Relaxed surfaces of Ga4NbO8 (C2/m)

Miller indices refer to the conventional cell with roughly a = 12.6 Å, b = 3.1 Å, c = 9.9 Å, beta = 124.7°. A slab's termination, or an adsorbate's site, needn't be the most stable one. Unless it was free, the lattice is the bulk crystal's, which may come from another functional.

A (113) slab (24 Ga, 6 Nb and 48 O atoms), relaxed in r2SCAN with the first 30 atoms held:
78
Lattice="6.3863 0 0 -3.0257 12.8862 0 0 0 26.9137" pbc="T T F"
O 0.369 0.411 11.272
Ga 1.122 8.491 11.336
Ga 0.487 3.861 11.949
O 1.239 11.941 12.013
Ga 4.334 8.698 12.33
O -0.205 9.295 12.298
O 3.665 10.517 12.265
Nb 5.156 0.88 12.549
O -1.542 6.724 12.529
O 2.441 7.923 12.57
O 3.621 4.13 12.834
O 1.104 5.352 12.801
Ga 2.952 5.949 12.769
O -0.34 2.706 13.086
Ga 0.412 10.786 13.15
O 3.555 1.35 13.827
Ga -0.223 6.156 13.763
Ga 3.624 10.993 14.144
O -0.914 11.589 14.112
O 2.955 12.812 14.08
O 4.135 9.018 14.344
Nb 4.446 3.175 14.364
O 1.732 10.218 14.385
O 2.911 6.424 14.649
O 0.394 7.647 14.616
Ga 2.242 8.243 14.584
O -1.05 5 14.901
Ga 2.729 0.194 14.965
O 2.846 3.644 15.642
Ga -0.932 8.45 15.578
O -1.5 8.781 7.606
Ga -0.33 11.798 8.194
O 0.672 4.997 8.395
O 2.567 7.468 8.467
Nb 3.717 8.916 8.846
O -0.193 2.015 8.927
Ga -0.549 3.83 8.927
O 2.576 0.768 9.021
O 4.016 3.357 8.987
Ga 4.342 1.43 9.293
Ga 1.73 6.119 9.323
O -2.274 10.843 9.377
O 1.892 12.515 9.359
Ga 1.218 1.469 9.99
O 1.934 9.712 10.232
O 0.504 6.985 10.473
O 4.467 8.14 10.453
O 3.142 5.631 10.647
Nb 2.782 11.473 10.615
Ga -1.284 6.372 10.69
O 1.72 3.074 10.85
O -0.841 4.513 10.773
Ga 3.555 3.695 10.874
O 4.238 1.879 11.154
O 5.363 2.176 15.76
Ga 6.047 0.36 16.04
O 1.496 0.982 16.064
O 1.031 12.429 16.141
Ga 1.473 10.57 16.224
Nb 3.794 5.469 16.299
O 3.434 11.311 16.267
O -0.314 9.957 16.441
O 2.109 8.802 16.46
O 4.642 7.229 16.681
Ga 1.997 2.587 16.924
O 2.465 6.098 17.537
Ga 5.259 2.625 17.621
O 4.683 4.426 17.555
Ga -1.54 10.822 17.591
O 5.586 0.698 17.927
O 0.639 3.287 17.893
Ga 3.764 0.225 17.987
O 3.409 2.04 17.987
Nb 2.859 8.026 18.067
O 4.009 9.473 18.447
O -0.483 11.945 18.518
Ga 0.52 5.144 18.719
O 1.69 8.161 19.308

A (11-2) slab (40 Ga, 10 Nb and 80 O atoms), relaxed in r2SCAN with the first 42 atoms held:
130
Lattice="6.3863 0 0 1.0428 18.366 0 0 0 26.3821" pbc="T T F"
O 6.075 0.92 11.322
O 1.736 2.984 11.28
O 3.889 5.113 11.305
O 6.596 10.103 11.322
O 2.257 12.167 11.28
O 4.41 14.296 11.305
O 4.663 7.962 11.353
O 5.185 17.145 11.353
O 3.672 1.064 12.513
O 5.605 3.205 12.483
O 6.38 6.054 12.531
O 4.194 10.247 12.513
O 6.126 12.388 12.483
O 6.901 15.237 12.531
O 2.146 8.183 12.555
O 2.668 17.366 12.555
Ga 2.353 2.371 12.885
Ga 2.874 11.554 12.885
Ga 3.995 8.307 13.14
Ga 4.516 17.49 13.14
Ga 5.564 1.421 13.242
Nb 4.779 4.864 13.191
Ga 6.086 10.604 13.242
Nb 5.301 14.047 13.191
Ga 0.82 7.356 13.497
Ga 1.341 16.539 13.497
O 1.026 1.544 13.827
O 1.547 10.727 13.827
O 3.179 3.674 13.852
O 3.954 6.523 13.899
O 5.887 8.663 13.869
O 3.701 12.857 13.852
O 4.475 15.706 13.899
O 6.408 17.846 13.869
O 4.896 1.765 15.03
O 5.417 10.948 15.03
O 5.67 4.614 15.077
O 1.437 6.743 15.102
O 3.484 8.807 15.06
O 6.192 13.797 15.077
O 1.958 15.926 15.102
O 4.006 17.99 15.06
Ga 3.353 4.045 6.661
Ga 3.875 13.228 6.661
O 3.238 1.97 7.383
O 5.316 3.694 7.354
O 0.519 6.176 7.413
O 3.759 11.153 7.383
O 5.837 12.877 7.354
O 1.04 15.359 7.413
O 1.502 8.926 7.529
O 2.024 18.109 7.529
Ga 0.476 4.411 8.15
Ga 0.997 13.594 8.15
Ga 4.946 2.054 8.172
Nb 6.609 7.789 8.213
Ga 5.468 11.237 8.173
Nb 7.131 16.972 8.213
Ga 1.873 1.195 8.27
Ga 2.395 10.378 8.27
O 2.337 4.373 8.584
O 2.859 13.556 8.584
O 4.939 0.209 8.755
O 0.451 2.281 8.847
O 5.46 9.392 8.755
O 0.972 11.464 8.847
O 4.882 6.793 8.955
O 5.403 15.975 8.955
O 2.376 0.447 9.94
O 2.897 9.63 9.94
O 4.382 2.518 10.027
O 6.282 4.655 9.99
O 0.795 7.466 10.016
O 4.903 11.701 10.027
O 6.804 13.838 9.991
O 1.316 16.649 10.016
Ga 2.99 3.825 10.178
Ga 3.512 13.008 10.178
Ga 4.188 0.548 10.547
Ga 4.71 9.731 10.547
Nb 5.359 6.267 10.609
Nb 5.881 15.45 10.609
Ga 6.305 2.845 10.685
Ga 6.826 12.028 10.685
Ga 1.589 8.89 10.956
Ga 2.111 18.073 10.956
Ga 1.583 0.838 15.426
Ga 2.105 10.021 15.426
Ga 3.254 6.883 15.697
Ga 3.776 16.066 15.697
Nb 4.2 3.46 15.773
Ga 5.371 9.18 15.835
Nb 4.721 12.643 15.773
Ga 5.892 18.363 15.835
Ga 6.568 5.903 16.204
Ga 7.09 15.086 16.205
O 0.276 0.098 16.442
O 2.378 2.262 16.366
O 3.277 5.072 16.392
O 5.177 7.209 16.355
O 0.797 9.281 16.442
O 2.899 11.445 16.366
O 3.798 14.255 16.392
O 5.699 16.392 16.355
O 4.677 2.935 17.427
O 5.198 12.118 17.427
O 2.722 7.447 17.535
O 3.243 16.63 17.535
O 4.099 0.335 17.628
O 4.62 9.518 17.628
O 0.835 5.355 17.798
O 1.357 14.538 17.798
Ga 1.299 8.533 18.112
Ga 1.821 17.716 18.112
Nb 2.949 1.939 18.17
Ga 2.697 5.317 18.232
Ga 4.613 7.674 18.21
Nb 3.471 11.122 18.17
Ga 3.218 14.5 18.232
Ga 5.134 16.857 18.21
O 1.67 0.802 18.853
O 2.192 9.985 18.853
O 2.654 3.552 18.969
O 4.243 6.033 19.028
O 6.321 7.757 18.999
O 3.175 12.735 18.969
O 4.765 15.216 19.028
O 6.843 16.94 18.999
Ga 6.206 5.683 19.721
Ga 6.727 14.866 19.721

A (20-1) slab (16 Ga, 4 Nb and 32 O atoms), relaxed in r2SCAN with the first 24 atoms held:
52
Lattice="6.0202 0 0 1.505 8.0133 0 0 0 27.5796" pbc="T T F"
O 3.01 2.712 11.417
O 6.02 2.712 11.417
Ga 1.505 3.911 11.657
Ga 4.515 3.911 11.657
O 3.01 5.3 11.72
O 6.02 5.3 11.72
O 1.505 0.245 12.022
O 4.515 0.245 12.022
Ga 3.01 6.712 12.983
Ga 6.02 6.712 12.983
O 1.505 3.65 13.581
O 4.515 3.65 13.581
O 1.505 6.526 13.998
O 4.515 6.526 13.998
Ga 3.01 3.464 14.597
Ga 6.02 3.464 14.597
O 3.01 1.918 15.558
O 6.02 1.918 15.558
O 3.01 4.876 15.859
O 6.02 4.876 15.859
Ga 1.505 6.265 15.923
Ga 4.515 6.265 15.923
O 3.01 7.463 16.163
O 6.02 7.463 16.163
O 3.012 3.389 7.415
O 6.023 3.391 7.415
Ga 1.507 3.068 8.261
Ga 4.517 3.068 8.261
O 1.508 1.538 9.381
O 4.518 1.538 9.381
O 1.508 4.502 9.683
O 4.518 4.502 9.683
Ga 3.015 5.792 9.836
Ga 6.025 5.792 9.836
O 1.512 7.023 9.807
O 4.523 7.023 9.807
Nb 3.012 0.889 10.647
Nb 6.022 0.889 10.647
Nb 1.503 1.274 16.932
Nb 4.513 1.274 16.932
Ga 3.005 4.384 17.744
Ga 6.015 4.384 17.744
O 1.497 3.153 17.772
O 4.508 3.153 17.772
O 1.502 5.674 17.896
O 4.512 5.674 17.896
O 3.007 0.625 18.199
O 6.017 0.625 18.199
Ga 1.502 7.108 19.319
Ga 4.513 7.108 19.319
O 3.007 6.787 20.165
O 6.018 6.785 20.164

A (20-1) slab (16 Ga, 4 Nb and 32 O atoms), relaxed in r2SCAN with the first 24 atoms held:
52
Lattice="6.0202 0 0 1.505 8.0133 0 0 0 27.5796" pbc="T T F"
O 3.01 2.712 11.417
O 6.02 2.712 11.417
Ga 1.505 3.911 11.657
Ga 4.515 3.911 11.657
O 3.01 5.3 11.72
O 6.02 5.3 11.72
O 1.505 0.245 12.022
O 4.515 0.245 12.022
Ga 3.01 6.712 12.983
Ga 6.02 6.712 12.983
O 1.505 3.65 13.581
O 4.515 3.65 13.581
O 1.505 6.526 13.998
O 4.515 6.526 13.998
Ga 3.01 3.464 14.597
Ga 6.02 3.464 14.597
O 3.01 1.918 15.558
O 6.02 1.918 15.558
O 3.01 4.876 15.859
O 6.02 4.876 15.859
Ga 1.505 6.265 15.923
Ga 4.515 6.265 15.923
O 3.01 7.463 16.163
O 6.02 7.463 16.163
O 2.97 3.359 7.409
O 6.058 3.404 7.431
Ga 4.512 3.124 8.2
Ga 1.506 3.018 8.329
O 4.517 1.574 9.291
O 1.503 1.496 9.472
O 1.512 4.497 9.698
O 4.507 4.514 9.668
Ga 6.021 5.778 9.827
O 1.49 7.025 9.808
O 4.53 7.031 9.815
Ga 3.01 5.821 9.852
Nb 3.131 0.898 10.641
Nb 5.901 0.897 10.64
Nb 1.384 1.264 16.939
Nb 4.634 1.265 16.939
Ga 3.01 4.355 17.728
O 1.49 3.144 17.765
O 4.53 3.151 17.771
Ga 6.019 4.398 17.753
O 1.513 5.662 17.912
O 4.508 5.679 17.882
O 3.011 0.666 18.108
O 6.018 0.589 18.288
Ga 4.514 7.158 19.25
Ga 1.508 7.052 19.379
O 5.982 6.772 20.149
O 3.05 6.817 20.171

A (10-1) slab (24 Ga, 6 Nb and 48 O atoms), relaxed in r2SCAN with the first 26 atoms held:
78
Lattice="6.0202 0 0 -0.0002 10.4721 0 0 0 27.8441" pbc="T T F"
O 1.505 8.193 12.128
O 4.515 8.193 12.128
Ga 1.505 10.078 12.311
Ga 4.515 10.078 12.311
O 0 3.724 12.485
O 3.01 3.724 12.485
Ga 0 7.035 12.897
Ga 3.01 7.035 12.897
O 0 0.057 13.24
O 3.01 0.057 13.24
O 1.505 5.926 13.412
O 4.515 5.926 13.412
Nb 1.505 4.009 13.922
Nb 4.515 4.009 13.922
O 1.505 2.092 14.432
O 4.515 2.092 14.432
O 0 7.962 14.604
O 3.01 7.962 14.604
Ga 0 0.983 14.947
Ga 3.01 0.983 14.947
O 0 4.294 15.36
O 3.01 4.294 15.36
Ga 1.505 8.413 15.533
Ga 4.515 8.413 15.533
O 1.505 10.298 15.716
O 4.515 10.298 15.716
Ga 0 6.025 7.446
Ga 3.01 6.025 7.446
O -0.001 4.117 7.511
O 3.009 4.117 7.511
O 1.506 10.1 8.033
O 4.516 10.1 8.033
Ga 1.504 3.154 8.236
Ga 4.514 3.154 8.236
O 1.505 6.478 8.51
O 4.515 6.478 8.51
O 3.008 1.874 8.573
O 6.019 1.874 8.573
Nb 0 10.459 9.132
Nb 3.01 10.459 9.132
O 0 8.576 9.769
O 3.01 8.576 9.769
O 1.504 3.867 9.985
O 4.514 3.867 9.985
Ga 1.505 7.427 10.171
Ga 4.515 7.427 10.171
O 1.507 0.297 10.58
O 4.517 0.297 10.58
Ga 3.009 4.438 10.818
Ga 6.019 4.438 10.818
O 0 6.294 10.998
O 3.01 6.294 10.998
O 0 1.725 16.846
O 3.01 1.725 16.846
Ga 0.001 3.581 17.026
Ga 3.011 3.581 17.026
O 1.503 7.721 17.264
O 4.513 7.721 17.264
Ga 1.505 0.592 17.674
Ga 4.515 0.592 17.674
O 1.506 4.152 17.859
O 4.516 4.152 17.859
O 0 9.915 18.076
O 3.01 9.915 18.076
Nb 0 8.032 18.712
Nb 3.01 8.032 18.712
O 1.505 1.54 19.335
O 4.515 1.54 19.335
O 0.002 6.145 19.271
O 3.012 6.145 19.271
Ga 1.506 4.864 19.609
Ga 4.516 4.864 19.609
O 1.504 8.391 19.811
O 4.514 8.391 19.811
O 0.001 3.902 20.333
O 3.011 3.902 20.333
Ga 0 1.994 20.398
Ga 3.01 1.994 20.398

A (31-1) slab (24 Ga, 6 Nb and 48 O atoms), relaxed in r2SCAN with the first 32 atoms held:
78
Lattice="7.675 0 0 -1.3369 8.043 0 0 0 29.1944" pbc="T T F"
O 1.084 1.458 11.663
O 6.074 2.227 11.841
O 3.282 3.266 12.127
O 0.693 3.971 12.228
O 5.576 5.01 12.515
O 2.891 5.779 12.693
O 0.283 6.85 12.849
Ga 1.708 2.474 13.192
Ga -0.405 5.195 13.168
Nb 2.205 7.505 13.388
Ga 6.151 1.773 13.607
Ga 4.038 4.493 13.583
O 5.463 0.118 13.926
O 2.855 1.189 14.082
O 0.17 1.958 14.26
O 5.053 2.997 14.547
O 2.464 3.702 14.648
O -0.328 4.741 14.934
O 4.662 5.51 15.112
O 2.054 6.581 15.268
Ga 3.479 2.205 15.611
Ga 1.366 4.926 15.588
Nb 3.975 7.236 15.807
Ga 0.247 1.504 16.026
Ga 5.809 4.224 16.002
O 5.897 7.892 16.346
O 4.626 0.92 16.502
O 1.941 1.689 16.679
O 6.824 2.728 16.966
O 4.235 3.433 17.067
O 1.443 4.472 17.354
O 6.433 5.241 17.531
O 4.977 4.124 7.373
O 2.091 5.271 7.49
Ga 3.785 5.326 8.024
O -0.581 6.333 8.031
Ga 2.443 2.303 8.127
O 4.48 7.1 8.052
Ga 5.632 2.988 8.571
Ga 0.779 5.23 8.691
Nb 6.07 7.738 8.651
O 6.966 1.689 8.94
O 1.648 0.458 9.256
O 4.147 2.221 9.375
O 1.422 3.586 9.682
O 6.526 4.145 9.853
O 3.788 5.176 9.995
O 1.148 6.093 10.352
O 6.108 7.108 10.475
Ga -0.02 2.769 10.683
Ga 5.427 5.363 10.726
Nb 0.495 7.827 10.96
Ga 4.355 2.064 11.147
Ga 2.281 4.702 11.101
O 3.639 0.38 11.53
O 3.879 6.319 17.664
Ga 3.162 4.634 18.048
Ga 5.236 1.997 18.093
Nb 5.685 6.914 18.234
Ga 2.09 1.336 18.468
Ga -0.138 3.929 18.511
O 0.073 7.634 18.719
O 6.369 0.605 18.843
O 3.73 1.523 19.2
O 0.992 2.555 19.341
O 6.095 3.113 19.512
O 3.37 4.478 19.82
O 5.869 6.241 19.938
O 0.551 5.011 20.255
Ga 6.737 1.468 20.504
Nb 0.111 7.004 20.544
Ga 1.885 3.711 20.624
Ga 5.074 4.397 21.067
O 1.7 7.642 21.143
O 0.423 0.367 21.163
Ga 3.731 1.373 21.171
O 5.425 1.428 21.705
O 2.54 2.577 21.822

A (100) slab (24 Ga, 6 Nb and 48 O atoms, net moment 0.5 μB), relaxed in r2SCAN with the first 36 atoms held:
78
Lattice="6.0202 0 0 -3.0101 9.7878 0 0 0 30.2461" pbc="T T F"
Ga 1.505 4.375 11.791
Ga 4.515 4.375 11.791
O -1.505 7.858 12.459
O 1.505 7.858 12.459
O 0 5.411 12.718
O 3.01 5.411 12.718
O 1.505 2.955 13.116
O 4.515 2.955 13.116
O 0 0.364 13.551
O 3.01 0.364 13.551
Ga 0 2.169 13.785
Ga 3.01 2.169 13.785
Nb -1.505 8.831 14.187
Nb 1.505 8.831 14.187
Ga 0 5.706 14.589
Ga 3.01 5.706 14.589
O 0 7.511 14.823
O 3.01 7.511 14.823
O -1.505 4.92 15.258
O 1.505 4.92 15.258
O 0 2.464 15.656
O 3.01 2.464 15.656
O 1.505 0.018 15.915
O 4.515 0.018 15.915
Ga 1.505 3.5 16.583
Ga 4.515 3.5 16.583
Ga 0 0.794 16.86
Ga 3.01 0.794 16.86
O 0 4.276 17.528
O 3.01 4.276 17.528
O 1.505 1.829 17.787
O 4.515 1.829 17.787
O 0 9.162 18.185
O 3.01 9.162 18.185
O -1.505 6.57 18.62
O 1.505 6.57 18.62
O 0 5.904 7.941
O 3.01 5.903 7.941
O 0 0.58 8.479
O 3.01 0.581 8.479
O 1.505 3.366 8.602
O 4.515 3.366 8.603
Ga -1.505 5.43 8.695
Ga 1.505 5.43 8.695
Nb 0 2.295 9.402
Nb 3.01 2.297 9.4
Ga -1.505 9.431 9.506
Ga 1.505 9.431 9.506
O 0 8.432 10.088
O 3.01 8.432 10.089
O 1.505 1.368 10.414
O 4.515 1.368 10.414
O -1.505 5.962 10.576
O 1.505 5.962 10.576
O 0 3.586 10.883
O 3.01 3.586 10.883
Ga 0 7.058 11.424
Ga 3.01 7.058 11.424
Ga -1.505 8.413 18.889
Ga 1.505 8.413 18.889
Nb 0 5.273 19.264
Nb 3.01 5.273 19.264
Ga 1.505 2.126 19.667
Ga 4.515 2.126 19.667
O 1.505 3.976 19.82
O 4.515 3.976 19.82
O 0 1.421 20.384
O 3.01 1.421 20.383
O -1.506 8.695 20.717
O 1.505 8.695 20.717
O -0.001 6.077 21.02
O 3.01 6.077 21.021
Ga -1.506 7.141 21.913
Ga 1.504 7.141 21.913
Ga -0.001 9.688 21.888
Ga 3.009 9.686 21.885
O -0.001 7.847 22.81
O 3.009 7.847 22.81

A (40-3) slab (32 Ga, 8 Nb and 64 O atoms, net moment 1.4 μB), relaxed in r2SCAN with the first 44 atoms held:
104
Lattice="6.0202 0 0 1.5048 17.5851 0 0 0 26.1662" pbc="T T F"
O 1.505 17.182 11.072
O 4.515 17.182 11.072
Ga 3.01 15.86 11.501
Ga 6.02 15.86 11.501
Ga 1.505 6.391 11.589
Ga 4.515 6.391 11.589
O 1.505 10.686 11.647
O 4.515 10.686 11.647
Nb 1.505 12.67 11.672
Nb 4.515 12.67 11.672
O 1.505 14.653 11.698
O 4.515 14.653 11.698
Ga 3.01 1.363 11.756
Ga 6.02 1.363 11.756
Ga 3.01 9.479 11.844
Ga 6.02 9.479 11.844
O 1.505 8.157 12.273
O 4.515 8.157 12.273
O 1.505 1.547 12.772
O 4.515 1.547 12.772
O 1.505 5.282 13.033
O 4.515 5.282 13.033
O 3.01 12.557 13.134
O 6.02 12.557 13.134
O 3.01 16.292 13.394
O 6.02 16.292 13.394
O 3.01 9.682 13.893
O 6.02 9.682 13.893
Ga 1.505 8.36 14.322
Ga 4.515 8.36 14.322
Ga 1.505 16.476 14.41
Ga 4.515 16.476 14.41
O 3.01 3.186 14.468
O 6.02 3.186 14.468
Nb 3.01 5.169 14.494
Nb 6.02 5.169 14.494
O 3.01 7.153 14.519
O 6.02 7.153 14.519
Ga 3.01 11.448 14.577
Ga 6.02 11.448 14.577
Ga 1.505 1.979 14.665
Ga 4.515 1.979 14.665
O 3.01 0.657 15.095
O 6.02 0.657 15.095
O 3.011 2.35 7.482
O 6.021 2.516 7.576
O 1.505 13.748 7.768
O 4.515 13.767 7.768
O 1.503 6.961 8.368
O 4.517 6.961 8.368
O 1.507 0.438 8.66
O 4.514 0.439 8.66
Nb 1.54 2.545 8.683
Nb 4.482 2.545 8.683
O 1.513 4.496 8.715
O 4.507 4.496 8.714
Ga 3.009 13.838 8.671
Ga 6.021 13.838 8.671
Ga 3.01 5.844 8.767
Ga 6.02 5.833 8.764
Ga 1.504 8.826 8.839
Ga 4.516 8.826 8.838
Ga 4.515 16.938 9.123
Ga 1.505 16.957 9.133
O 3.007 15.657 9.473
O 6.022 15.657 9.473
O 6.02 8.95 9.981
O 3.01 8.95 9.979
O 3.01 2.342 10.188
O 6.02 2.311 10.169
O 3.01 12.799 10.273
O 6.019 12.799 10.273
O 3.01 6.008 10.656
O 6.02 6.002 10.654
O 1.505 11.836 15.512
O 4.515 11.831 15.51
O 1.505 5.039 15.894
O 4.515 5.04 15.894
O 1.505 15.528 15.998
O 4.515 15.497 15.978
O 1.505 8.889 16.185
O 4.515 8.889 16.187
O 1.503 2.182 16.694
O 4.518 2.182 16.693
Ga 3.01 0.901 17.043
Ga 6.02 0.882 17.033
Ga 3.009 9.013 17.328
Ga 6.021 9.013 17.328
Ga 1.505 12.006 17.402
Ga 4.515 11.995 17.399
Ga 1.504 4.001 17.495
Ga 4.516 4.001 17.495
O 3.018 13.343 17.452
O 6.012 13.343 17.452
Nb 3.043 15.294 17.483
Nb 5.985 15.294 17.483
O 3.011 17.4 17.506
O 6.018 17.4 17.506
O 3.008 10.878 17.798
O 6.022 10.878 17.799
O 3.01 4.072 18.398
O 6.02 4.09 18.398
O 1.504 15.323 18.59
O 4.514 15.489 18.684

A (71-1) slab (32 Ga, 8 Nb and 64 O atoms), relaxed in r2SCAN with the first 52 atoms held:
104
Lattice="10.2402 0 0 3.7201 10.3442 0 0 0 27.521" pbc="T T F"
O 8.153 7.806 11.633
O 5.363 8.626 11.628
Ga 4.169 10.006 11.62
Nb 7.259 0.312 11.716
O 7.306 3.916 11.672
Ga 7.605 5.832 11.678
O 12.684 9.429 11.676
Ga 3.83 0.962 11.812
O 5.555 1.54 11.755
O 2.636 2.343 11.803
O 10.087 3.162 11.798
Ga 10.634 5.136 11.753
O 10.934 7.052 11.759
O 9.037 5.298 13.043
O 6.248 6.118 13.038
Ga 5.054 7.498 13.029
O 8.19 1.408 13.082
Ga 8.49 3.324 13.088
O 3.328 6.921 13.086
Nb 11.864 8.148 13.125
O 0.731 0.654 13.208
Ga 1.278 2.628 13.163
O 11.818 4.544 13.169
Ga 8.435 8.799 13.221
O 10.16 9.376 13.165
O 7.241 10.179 13.213
O 7.133 3.61 14.448
Ga 5.939 4.99 14.439
Ga 9.375 0.816 14.498
O 9.922 2.79 14.453
O 4.213 4.413 14.495
Nb 2.509 5.64 14.535
O 12.795 9.245 14.492
Ga 2.163 0.12 14.572
O 2.463 2.036 14.579
Ga 9.319 6.291 14.631
O 11.045 6.868 14.575
O 8.126 7.671 14.623
O 5.336 8.49 14.618
Ga 6.824 2.482 15.849
O 0.567 0.282 15.863
O 8.018 1.102 15.858
O 5.098 1.905 15.905
Nb 3.394 3.132 15.945
O 3.44 6.737 15.901
Ga 3.74 8.652 15.908
Ga 10.204 3.782 16.041
O 1.69 4.36 15.985
O 9.01 5.163 16.033
O 6.221 5.982 16.028
Ga 6.768 7.956 15.982
O 7.068 9.872 15.989
O 9.014 5.744 7.337
O 4.285 0.419 7.362
O 6.156 6.552 7.38
O 4.769 3.96 7.485
Ga 7.86 7.007 7.653
Ga 4.315 2.2 7.788
Ga 1.803 0.527 8.496
Nb 5.354 5.36 8.588
O 2.762 2.346 8.819
O 9.962 3.228 8.754
Ga 8.913 4.648 8.766
O 3.757 6.295 8.853
O 11.026 7.407 8.923
O 8.23 8.243 8.93
O 7.053 4.14 8.996
Ga 8.702 10.174 8.983
O 5.656 1.642 9.059
Ga 12.301 6.325 9.338
O 0.643 0.765 10.205
Ga 9.781 2.206 10.186
O 6.421 6.468 10.159
Nb 6.357 2.862 10.345
Ga 2.91 3.416 10.3
O 4.717 3.995 10.252
Ga 9.79 7.64 10.263
O 10.021 9.584 10.325
O 7.256 10.206 10.292
O 8.011 1.633 10.356
O 1.781 4.868 10.403
O 9.18 5.676 10.402
Ga 6.791 8.325 10.397
Ga 11.469 10.007 16.914
O 5.225 8.122 17.172
O 7.097 3.507 17.339
O 4.127 4.371 17.311
Ga 7.508 5.36 17.268
O 12.7 8.845 17.316
Nb 4.178 0.826 17.441
O 2.524 1.818 17.352
O 9.991 2.696 17.439
Ga 4.643 6.305 17.499
O 8.01 7.208 17.459
O 9.77 9.784 17.462
Ga 0.697 1.183 17.593
Ga 5.545 3.713 18.387
O 6.083 5.468 18.648
Nb 8.785 8.512 18.622
O 5.044 2.001 18.661
Ga 3.966 8.57 18.847
O 0.499 0.021 18.924
O 7.498 9.842 18.865
O 9.519 7.901 20.038
